Relaxed structures from a DFT study of Ru on Co's site at the basal ⟨a⟩ edge dislocation in Co (P63/mmc)

They can include metastable forms and reference structures, such as a clean host or a free molecule. Learned potentials proposed many of the starting structures, and made any amorphous part.

The defect in the dipole's cell (Co743Ru, net moment 1233.8 μB), relaxed in RPBE with the first 504 atoms held:
744
Lattice="39.1538 0 0 0.0682 24.4975 2.1788 0 0 8.7151" pbc="T T T"
Co 9.427 5.296 0.511
Co 12.111 5.293 0.528
Co 4.012 5.225 0.642
Co 6.728 5.303 0.561
Co 14.832 5.261 0.603
Co 19.924 0.987 0.742
Co 1.569 1.085 0.725
Co 17.309 1.12 0.718
Co 4.181 1.202 0.7
Co 14.694 1.227 0.691
Co 6.795 1.272 0.68
Co 9.428 1.291 0.673
Co 12.07 1.279 0.676
Co 25.227 4.828 0.71
Co 27.77 4.785 0.712
Co 30.311 4.782 0.713
Co 32.853 4.818 0.712
Co 22.678 4.904 0.705
Co 35.397 4.888 0.71
Co 20.113 5.01 0.694
Co 37.952 4.985 0.704
Co 1.378 5.101 0.686
Co 17.511 5.135 0.667
Co 27.724 0.73 0.791
Co 25.126 0.775 0.777
Co 22.529 0.862 0.76
Co 5.88 9.446 0.857
Co 10.704 9.447 0.927
Co 8.297 9.457 0.914
Co 13.114 9.45 0.887
Co 8.098 3.301 1.234
Co 10.758 3.294 1.22
Co 2.815 3.167 1.345
Co 16.056 3.208 1.316
Co 5.452 3.277 1.287
Co 13.414 3.287 1.257
Co 29.032 2.748 1.447
Co 23.881 2.838 1.432
Co 26.457 2.773 1.443
Co 31.605 2.765 1.446
Co 34.178 2.823 1.438
Co 21.295 2.939 1.408
Co 36.756 2.914 1.421
Co 0.197 3.033 1.391
Co 18.688 3.068 1.37
Co 26.546 6.84 1.409
Co 29.05 6.818 1.407
Co 31.555 6.834 1.409
Co 24.046 6.899 1.417
Co 34.058 6.886 1.416
Co 21.556 6.989 1.432
Co 36.555 6.968 1.428
Co 39.034 7.077 1.449
Co 24.162 10.996 1.392
Co 21.711 11.099 1.433
Co 21.816 15.221 1.413
Co 19.091 7.109 1.463
Co 2.326 7.209 1.496
Co 16.668 7.256 1.538
Co 19.27 11.233 1.478
Co 16.831 11.371 1.524
Co 19.377 15.364 1.459
Co 16.923 15.485 1.489
Co 7.018 15.61 1.521
Co 9.498 15.634 1.53
Co 11.977 15.621 1.527
Co 14.454 15.571 1.511
Co 4.726 7.351 1.606
Co 4.603 11.448 1.552
Co 7.053 11.51 1.598
Co 9.497 11.519 1.625
Co 11.937 11.513 1.614
Co 14.385 11.471 1.573
Co 7.105 7.394 1.748
Co 14.284 7.38 1.679
Co 9.499 7.357 1.81
Co 11.901 7.366 1.789
Co 8.084 5.301 2.708
Co 10.768 5.293 2.689
Co 13.466 5.29 2.739
Co 2.685 5.163 2.847
Co 16.184 5.202 2.819
Co 5.364 5.279 2.782
Co 24.104 8.946 2.848
Co 26.58 8.887 2.831
Co 24.179 13.047 2.793
Co 21.736 13.16 2.842
Co 21.909 17.282 2.842
Co 23.828 0.813 2.948
Co 21.228 0.921 2.93
Co 0.264 1.021 2.915
Co 2.875 1.147 2.892
Co 18.617 1.054 2.909
Co 5.487 1.244 2.867
Co 16.001 1.18 2.883
Co 8.109 1.286 2.854
Co 10.75 1.288 2.852
Co 13.384 1.26 2.861
Co 26.499 4.802 2.89
Co 29.041 4.779 2.891
Co 31.582 4.795 2.891
Co 34.124 4.849 2.89
Co 23.953 4.862 2.887
Co 36.673 4.933 2.886
Co 0.084 5.042 2.875
Co 21.398 4.954 2.88
Co 18.818 5.07 2.862
Co 21.639 9.041 2.872
Co 19.189 9.169 2.905
Co 2.234 9.27 2.934
Co 19.297 13.301 2.887
Co 16.854 13.429 2.932
Co 19.474 17.422 2.902
Co 17 17.535 2.927
Co 14.507 17.618 2.94
Co 6.996 17.656 2.944
Co 9.501 17.681 2.947
Co 12.005 17.668 2.946
Co 17.234 21.588 2.938
Co 4.356 21.657 2.92
Co 6.929 21.723 2.91
Co 12.077 21.736 2.91
Co 14.652 21.68 2.919
Co 9.502 21.751 2.907
Co 26.424 0.747 2.964
Co 16.754 9.315 2.956
Co 4.665 9.403 2.997
Co 14.325 9.43 3.032
Co 4.591 13.5 2.958
Co 14.402 13.522 2.971
Co 7.047 13.562 2.987
Co 9.499 13.581 2.998
Co 11.949 13.57 2.994
Co 22.46 21.324 3.022
Co 19.834 21.465 2.972
Co 9.501 9.449 3.107
Co 7.091 9.462 3.068
Co 11.908 9.45 3.091
Co 6.774 3.299 3.437
Co 9.428 3.297 3.399
Co 12.088 3.293 3.412
Co 1.503 3.099 3.549
Co 17.375 3.14 3.523
Co 4.133 3.23 3.496
Co 14.736 3.26 3.465
Co 25.169 2.801 3.617
Co 27.744 2.755 3.625
Co 30.319 2.752 3.626
Co 32.892 2.789 3.622
Co 22.59 2.884 3.6
Co 35.466 2.864 3.609
Co 19.995 3.001 3.57
Co 38.051 2.971 3.586
Co 27.798 6.824 3.586
Co 30.302 6.821 3.586
Co 22.799 6.94 3.602
Co 25.295 6.865 3.591
Co 32.807 6.855 3.591
Co 35.308 6.923 3.6
Co 20.319 7.046 3.622
Co 37.798 7.02 3.615
Co 1.109 7.141 3.646
Co 22.936 11.042 3.591
Co 25.389 10.961 3.555
Co 20.49 11.164 3.634
Co 23.031 15.149 3.56
Co 20.598 15.294 3.617
Co 15.861 19.616 3.647
Co 5.689 19.667 3.643
Co 8.231 19.712 3.642
Co 10.772 19.718 3.642
Co 13.314 19.685 3.644
Co 21.213 23.411 3.63
Co 18.601 23.545 3.607
Co 3.012 23.633 3.595
Co 5.606 23.722 3.579
Co 13.402 23.739 3.573
Co 15.998 23.662 3.589
Co 8.2 23.768 3.565
Co 10.802 23.773 3.561
Co 17.873 7.18 3.671
Co 3.531 7.281 3.721
Co 18.051 11.304 3.68
Co 3.38 11.396 3.708
Co 15.61 11.429 3.727
Co 18.152 15.428 3.654
Co 15.69 15.533 3.68
Co 5.779 15.585 3.692
Co 8.258 15.627 3.706
Co 10.738 15.632 3.709
Co 13.216 15.601 3.699
Co 23.664 19.266 3.73
Co 21.01 19.397 3.677
Co 18.421 19.517 3.656
Co 23.829 23.294 3.657
Co 15.473 7.331 3.782
Co 5.828 11.487 3.755
Co 8.277 11.519 3.794
Co 10.717 11.517 3.803
Co 13.16 11.499 3.775
Co 5.916 7.396 3.861
Co 13.095 7.382 3.925
Co 8.299 7.373 3.97
Co 10.701 7.354 3.988
Co 6.728 5.302 4.919
Co 9.427 5.296 4.868
Co 12.111 5.294 4.886
Co 14.694 1.227 5.049
Co 6.795 1.272 5.037
Co 9.428 1.291 5.031
Co 12.07 1.279 5.034
Co 1.378 5.101 5.043
Co 17.511 5.135 5.024
Co 4.011 5.226 4.999
Co 14.831 5.261 4.96
Co 25.342 8.911 5.017
Co 27.82 8.871 5.004
Co 22.87 8.989 5.038
Co 22.956 13.097 4.997
Co 20.517 13.23 5.044
Co 23.109 17.205 4.966
Co 27.724 0.73 5.149
Co 25.126 0.775 5.135
Co 22.529 0.862 5.118
Co 19.924 0.987 5.099
Co 1.569 1.085 5.083
Co 17.309 1.12 5.075
Co 4.181 1.202 5.058
Co 25.227 4.828 5.067
Co 27.77 4.785 5.07
Co 30.311 4.782 5.07
Co 32.853 4.818 5.07
Co 22.678 4.904 5.063
Co 35.397 4.888 5.068
Co 20.113 5.01 5.052
Co 37.952 4.985 5.061
Co 20.412 9.102 5.065
Co 1.014 9.201 5.09
Co 17.97 9.241 5.106
Co 3.45 9.34 5.14
Co 18.077 13.368 5.088
Co 15.628 13.481 5.131
Co 20.697 17.355 5.057
Co 18.241 17.482 5.096
Co 5.744 17.63 5.119
Co 13.257 17.647 5.123
Co 15.755 17.58 5.113
Co 8.248 17.673 5.125
Co 10.753 17.679 5.126
Co 18.531 21.53 5.132
Co 15.941 21.639 5.106
Co 5.642 21.695 5.093
Co 8.215 21.742 5.087
Co 10.789 21.749 5.087
Co 13.364 21.713 5.092
Co 5.88 9.446 5.214
Co 15.539 9.382 5.171
Co 13.114 9.45 5.245
Co 5.819 13.536 5.153
Co 8.274 13.576 5.174
Co 10.724 13.579 5.176
Co 13.175 13.552 5.164
Co 23.78 21.263 5.231
Co 21.144 21.395 5.174
Co 10.704 9.447 5.285
Co 8.297 9.457 5.272
Co 5.452 3.278 5.645
Co 8.099 3.301 5.591
Co 10.759 3.294 5.577
Co 13.414 3.287 5.615
Co 0.197 3.033 5.748
Co 18.688 3.068 5.727
Co 2.815 3.167 5.703
Co 16.056 3.208 5.674
Co 24.162 10.996 5.749
Co 6.902 23.75 5.75
Co 9.5 23.775 5.739
Co 12.103 23.761 5.744
Co 29.031 2.748 5.805
Co 23.881 2.838 5.789
Co 26.457 2.773 5.801
Co 31.605 2.765 5.803
Co 34.178 2.823 5.795
Co 21.295 2.939 5.766
Co 36.756 2.914 5.778
Co 26.546 6.84 5.767
Co 29.05 6.818 5.765
Co 31.555 6.834 5.767
Co 24.046 6.899 5.774
Co 34.058 6.886 5.774
Co 21.556 6.989 5.789
Co 36.555 6.968 5.786
Co 19.091 7.109 5.82
Co 39.034 7.077 5.806
Co 21.711 11.099 5.791
Co 19.27 11.233 5.835
Co 21.816 15.221 5.771
Co 19.377 15.364 5.816
Co 16.923 15.485 5.847
Co 19.71 19.459 5.843
Co 17.138 19.57 5.829
Co 6.96 19.694 5.821
Co 9.501 19.72 5.82
Co 12.043 19.706 5.822
Co 14.587 19.655 5.824
Co 22.522 23.348 5.822
Co 25.137 23.254 5.847
Co 19.906 23.478 5.797
Co 17.298 23.608 5.777
Co 4.309 23.683 5.766
Co 14.7 23.706 5.76
Co 2.326 7.209 5.854
Co 16.668 7.256 5.895
Co 4.603 11.448 5.91
Co 16.831 11.371 5.882
Co 14.385 11.471 5.93
Co 7.018 15.61 5.879
Co 9.498 15.634 5.888
Co 11.977 15.621 5.884
Co 14.454 15.571 5.869
Co 22.325 19.331 5.877
Co 4.726 7.352 5.964
Co 14.284 7.38 6.036
Co 7.053 11.51 5.956
Co 9.497 11.519 5.982
Co 11.937 11.513 5.972
Co 7.105 7.393 6.106
Co 11.901 7.366 6.147
Co 9.498 7.357 6.167
Co 10.768 5.293 7.047
Co 5.364 5.28 7.14
Co 8.084 5.301 7.065
Co 13.467 5.29 7.097
Co 2.875 1.147 7.249
Co 5.487 1.244 7.225
Co 16.001 1.18 7.24
Co 8.109 1.286 7.211
Co 10.75 1.288 7.21
Co 13.385 1.26 7.218
Co 26.499 4.802 7.247
Co 29.041 4.779 7.249
Co 31.582 4.795 7.249
Co 34.124 4.849 7.248
Co 23.953 4.862 7.244
Co 36.673 4.933 7.244
Co 0.084 5.042 7.233
Co 21.398 4.954 7.237
Co 18.818 5.07 7.22
Co 2.685 5.163 7.205
Co 16.184 5.202 7.176
Co 24.104 8.946 7.205
Co 26.58 8.887 7.188
Co 21.639 9.041 7.229
Co 24.179 13.047 7.151
Co 21.736 13.16 7.199
Co 19.297 13.3 7.245
Co 21.909 17.282 7.2
Co 26.424 0.747 7.322
Co 23.828 0.813 7.305
Co 21.228 0.921 7.288
Co 0.264 1.021 7.273
Co 18.617 1.054 7.266
Co 19.189 9.169 7.262
Co 2.234 9.27 7.291
Co 16.754 9.314 7.314
Co 16.854 13.429 7.289
Co 4.591 13.5 7.315
Co 14.402 13.522 7.328
Co 7.047 13.562 7.345
Co 19.474 17.422 7.259
Co 17.001 17.535 7.285
Co 14.507 17.618 7.297
Co 6.996 17.656 7.302
Co 9.501 17.681 7.305
Co 12.005 17.668 7.304
Co 19.834 21.465 7.33
Co 17.234 21.588 7.296
Co 4.356 21.658 7.278
Co 6.929 21.723 7.268
Co 12.077 21.736 7.267
Co 14.652 21.68 7.276
Co 9.502 21.751 7.265
Co 4.665 9.403 7.354
Co 14.325 9.43 7.389
Co 7.091 9.461 7.426
Co 11.908 9.45 7.449
Co 9.499 13.581 7.356
Co 11.949 13.57 7.351
Co 22.461 21.324 7.38
Co 9.501 9.449 7.464
Co 6.773 3.299 7.794
Co 9.428 3.296 7.756
Co 12.088 3.293 7.769
Co 14.736 3.26 7.823
Co 19.995 3.001 7.927
Co 38.051 2.971 7.944
Co 1.503 3.099 7.906
Co 17.375 3.14 7.881
Co 4.133 3.23 7.853
Co 27.798 6.824 7.944
Co 30.302 6.821 7.944
Co 25.295 6.865 7.948
Co 32.807 6.855 7.948
Co 22.936 11.042 7.948
Co 25.389 10.961 7.912
Co 23.031 15.149 7.917
Co 5.605 23.722 7.937
Co 13.402 23.739 7.93
Co 15.998 23.662 7.947
Co 8.2 23.768 7.922
Co 10.802 23.773 7.919
Co 25.169 2.801 7.975
Co 27.744 2.755 7.982
Co 30.319 2.752 7.983
Co 32.892 2.789 7.979
Co 22.59 2.884 7.958
Co 35.466 2.864 7.967
Co 22.799 6.94 7.959
Co 35.308 6.923 7.958
Co 20.319 7.046 7.98
Co 37.798 7.02 7.973
Co 1.109 7.141 8.003
Co 17.873 7.18 8.028
Co 20.49 11.164 7.992
Co 18.051 11.304 8.037
Co 20.598 15.294 7.975
Co 18.152 15.428 8.011
Co 15.69 15.532 8.037
Co 5.779 15.585 8.049
Co 21.01 19.397 8.035
Co 18.421 19.517 8.013
Co 15.861 19.616 8.005
Co 5.689 19.667 8
Co 8.231 19.712 7.999
Co 10.772 19.718 8
Co 13.314 19.685 8.001
Co 23.829 23.294 8.014
Co 21.214 23.411 7.987
Co 18.601 23.545 7.965
Co 3.012 23.633 7.953
Co 3.531 7.281 8.078
Co 15.473 7.33 8.139
Co 3.38 11.396 8.066
Co 15.61 11.429 8.085
Co 5.828 11.487 8.112
Co 13.16 11.5 8.132
Co 8.258 15.627 8.063
Co 10.738 15.632 8.067
Co 13.216 15.601 8.056
Co 23.664 19.265 8.088
Co 5.916 7.397 8.218
Co 8.276 11.519 8.152
Co 10.717 11.517 8.16
Co 8.298 7.372 8.327
Co 10.701 7.354 8.346
Co 13.095 7.382 8.282
Co 23.109 17.205 9.323
Co 25.342 8.911 9.374
Co 27.82 8.871 9.362
Co 22.87 8.989 9.395
Co 20.412 9.102 9.423
Co 1.014 9.201 9.448
Co 22.956 13.097 9.354
Co 20.517 13.23 9.401
Co 18.077 13.368 9.446
Co 20.697 17.355 9.415
Co 5.642 21.695 9.45
Co 8.215 21.742 9.444
Co 10.789 21.749 9.444
Co 13.364 21.713 9.449
Co 17.97 9.241 9.464
Co 3.45 9.34 9.498
Co 15.539 9.382 9.529
Co 5.819 13.536 9.511
Co 15.628 13.481 9.489
Co 8.274 13.576 9.531
Co 10.724 13.579 9.534
Co 13.175 13.551 9.521
Co 18.241 17.482 9.453
Co 5.744 17.63 9.477
Co 13.257 17.647 9.48
Co 15.755 17.58 9.471
Co 8.248 17.673 9.482
Co 10.753 17.679 9.484
Co 21.144 21.395 9.532
Co 18.531 21.53 9.49
Co 15.941 21.639 9.463
Co 23.78 21.263 9.588
Co 17.298 23.608 10.134
Co 4.309 23.683 10.124
Co 6.902 23.75 10.108
Co 14.7 23.706 10.117
Co 9.5 23.776 10.097
Co 12.103 23.761 10.102
Co 22.325 19.33 10.234
Co 19.71 19.459 10.2
Co 17.138 19.57 10.187
Co 6.96 19.694 10.178
Co 9.501 19.72 10.178
Co 12.043 19.706 10.179
Co 14.587 19.655 10.181
Co 22.522 23.348 10.18
Co 25.137 23.254 10.204
Co 19.906 23.478 10.154
Co 38.117 0.959 0.745
Co 30.325 0.729 0.793
Co 32.923 0.763 0.779
Co 35.517 0.844 0.763
Co 24.245 15.088 1.342
Co 26.615 10.936 1.365
Co 29.065 10.917 1.357
Co 31.516 10.927 1.363
Co 33.972 10.978 1.387
Co 36.427 11.071 1.425
Co 36.339 15.187 1.406
Co 38.873 11.197 1.465
Co 2.16 11.332 1.507
Co 38.779 15.329 1.45
Co 2.077 15.453 1.481
Co 4.543 15.549 1.504
Co 29.04 17.145 2.545
Co 26.661 17.124 2.583
Co 31.402 17.095 2.586
Co 26.627 12.989 2.748
Co 29.066 12.976 2.729
Co 31.509 12.977 2.747
Co 24.292 17.137 2.714
Ru 33.845 17.182 2.71
Co 29.059 8.864 2.824
Co 31.539 8.879 2.83
Co 34.017 8.93 2.846
Co 33.963 13.033 2.789
Co 36.411 13.127 2.834
Co 36.301 17.247 2.839
Co 36.817 0.899 2.934
Co 36.489 9.017 2.867
Co 38.946 9.134 2.893
Co 38.851 13.263 2.877
Co 2.14 13.395 2.917
Co 38.707 17.39 2.895
Co 2.011 17.506 2.921
Co 4.497 17.596 2.935
Co 1.777 21.559 2.94
Co 29.025 0.723 2.972
Co 31.625 0.741 2.965
Co 34.219 0.798 2.951
Co 35.718 21.319 3.015
Co 38.335 21.438 2.972
Co 25.101 21.222 3.081
Co 27.753 21.204 3.128
Co 30.419 21.195 3.13
Co 33.066 21.226 3.084
Co 27.866 15.048 3.436
Co 30.27 15.035 3.437
Co 27.84 10.922 3.538
Co 30.289 10.916 3.537
Co 32.686 15.03 3.485
Co 25.456 15.053 3.484
Co 32.743 10.948 3.552
Co 35.2 11.02 3.584
Co 37.652 11.131 3.625
Co 35.134 15.114 3.559
Co 37.565 15.257 3.611
Co 0.852 15.394 3.647
Co 3.146 19.59 3.646
Co 36.962 23.391 3.636
Co 0.413 23.513 3.614
Co 0.94 11.264 3.665
Co 3.309 15.505 3.672
Co 37.161 19.376 3.677
Co 0.59 19.488 3.655
Co 26.448 23.227 3.675
Co 29.087 23.207 3.681
Co 31.723 23.223 3.676
Co 34.348 23.283 3.66
Co 26.389 19.206 3.812
Co 29.084 19.203 3.844
Co 31.804 19.177 3.797
Co 34.526 19.323 3.757
Co 27.862 17.138 4.734
Co 30.258 17.129 4.738
Co 25.482 17.111 4.818
Co 25.403 13.01 4.948
Co 27.848 12.981 4.913
Co 30.288 12.972 4.913
Co 32.735 12.992 4.948
Co 32.63 17.072 4.871
Co 30.298 8.866 5.004
Co 32.778 8.9 5.016
Co 35.255 8.969 5.034
Co 35.187 13.067 4.993
Co 37.629 13.195 5.035
Co 35.054 17.198 4.981
Co 37.471 17.325 5.047
Co 30.325 0.727 5.148
Co 32.923 0.764 5.137
Co 35.517 0.843 5.122
Co 38.116 0.957 5.104
Co 37.719 9.071 5.058
Co 0.917 13.331 5.076
Co 3.365 13.452 5.117
Co 0.769 17.451 5.09
Co 3.249 17.554 5.108
Co 0.48 21.5 5.134
Co 3.068 21.612 5.108
Co 34.386 21.266 5.247
Co 37.023 21.373 5.173
Co 26.424 21.207 5.287
Co 29.082 21.202 5.311
Co 31.744 21.192 5.284
Co 26.663 15.045 5.635
Co 29.068 15.047 5.608
Co 31.475 15.025 5.638
Co 26.614 10.936 5.723
Co 29.064 10.916 5.715
Co 31.515 10.926 5.721
Co 33.972 10.977 5.744
Co 24.244 15.088 5.7
Co 33.907 15.068 5.69
Co 36.428 11.069 5.782
Co 38.874 11.197 5.823
Co 36.339 15.196 5.757
Co 38.779 15.33 5.809
Co 2.077 15.453 5.839
Co 38.453 19.431 5.844
Co 1.869 19.542 5.829
Co 4.418 19.632 5.823
Co 33.03 23.244 5.847
Co 35.656 23.332 5.826
Co 38.265 23.448 5.804
Co 1.714 23.575 5.783
Co 2.16 11.332 5.865
Co 4.542 15.549 5.861
Co 33.142 19.201 5.95
Co 35.845 19.317 5.883
Co 27.766 23.213 5.858
Co 30.408 23.209 5.856
Co 25.025 19.218 5.951
Co 27.737 19.206 6.013
Co 30.426 19.198 6.004
Co 26.672 17.124 6.941
Co 29.067 17.143 6.904
Co 31.46 17.113 6.96
Co 26.628 12.989 7.106
Co 29.069 12.978 7.088
Co 31.511 12.977 7.108
Co 33.96 13.024 7.148
Co 24.296 17.137 7.071
Co 33.855 17.112 7.069
Co 29.058 8.864 7.182
Co 31.538 8.878 7.188
Co 34.017 8.929 7.203
Co 36.489 9.016 7.224
Co 36.41 13.128 7.19
Co 38.85 13.265 7.235
Co 36.261 17.254 7.177
Co 29.024 0.726 7.329
Co 31.624 0.741 7.322
Co 34.22 0.799 7.307
Co 36.817 0.898 7.291
Co 38.946 9.133 7.251
Co 2.14 13.395 7.275
Co 38.69 17.39 7.251
Co 2.006 17.506 7.279
Co 4.496 17.596 7.293
Co 38.33 21.433 7.332
Co 1.776 21.558 7.298
Co 25.1 21.222 7.439
Co 33.063 21.209 7.443
Co 35.709 21.305 7.383
Co 27.751 21.206 7.484
Co 30.408 21.203 7.479
Co 27.868 15.049 7.794
Co 30.274 15.042 7.794
Co 32.691 15.043 7.836
Co 25.457 15.053 7.842
Co 27.84 10.923 7.896
Co 30.289 10.918 7.895
Co 32.744 10.944 7.908
Co 35.2 11.018 7.94
Co 35.124 15.115 7.897
Co 37.651 11.132 7.982
Co 0.94 11.265 8.022
Co 37.556 15.262 7.965
Co 0.848 15.395 8.004
Co 3.307 15.505 8.03
Co 37.149 19.367 8.04
Co 0.586 19.487 8.013
Co 3.145 19.59 8.004
Co 26.448 23.228 8.032
Co 29.086 23.21 8.039
Co 31.723 23.224 8.031
Co 34.343 23.279 8.013
Co 36.959 23.384 7.994
Co 0.412 23.512 7.971
Co 34.498 19.247 8.08
Co 26.386 19.206 8.167
Co 29.073 19.207 8.199
Co 31.75 19.206 8.159
Co 27.865 17.141 9.088
Co 30.265 17.135 9.094
Co 25.483 17.112 9.174
Co 32.652 17.118 9.155
Co 25.404 13.011 9.306
Co 27.849 12.983 9.271
Co 30.288 12.977 9.272
Co 32.734 12.991 9.303
Co 35.189 13.067 9.346
Co 35.074 17.165 9.268
Co 30.298 8.866 9.362
Co 32.779 8.899 9.374
Co 35.254 8.97 9.392
Co 37.719 9.072 9.415
Co 37.63 13.198 9.392
Co 0.918 13.332 9.433
Co 37.475 17.323 9.405
Co 0.77 17.451 9.446
Co 3.365 13.452 9.474
Co 3.249 17.554 9.465
Co 37.022 21.363 9.534
Co 0.479 21.498 9.491
Co 3.067 21.612 9.465
Co 26.423 21.208 9.645
Co 31.723 21.222 9.639
Co 34.396 21.257 9.585
Co 29.08 21.206 9.67
Co 26.666 15.046 9.991
Co 31.488 15.038 9.986
Co 29.074 15.05 9.966
Co 33.909 15.055 10.033
Co 1.713 23.574 10.14
Co 35.816 19.293 10.242
Co 38.449 19.428 10.2
Co 1.868 19.541 10.186
Co 4.418 19.632 10.18
Co 27.764 23.215 10.215
Co 30.402 23.216 10.22
Co 33.037 23.246 10.203
Co 35.653 23.334 10.181
Co 38.262 23.447 10.159
Co 25.026 19.218 10.309
Co 33.099 19.283 10.266
Co 27.733 19.207 10.371
Co 30.411 19.205 10.37
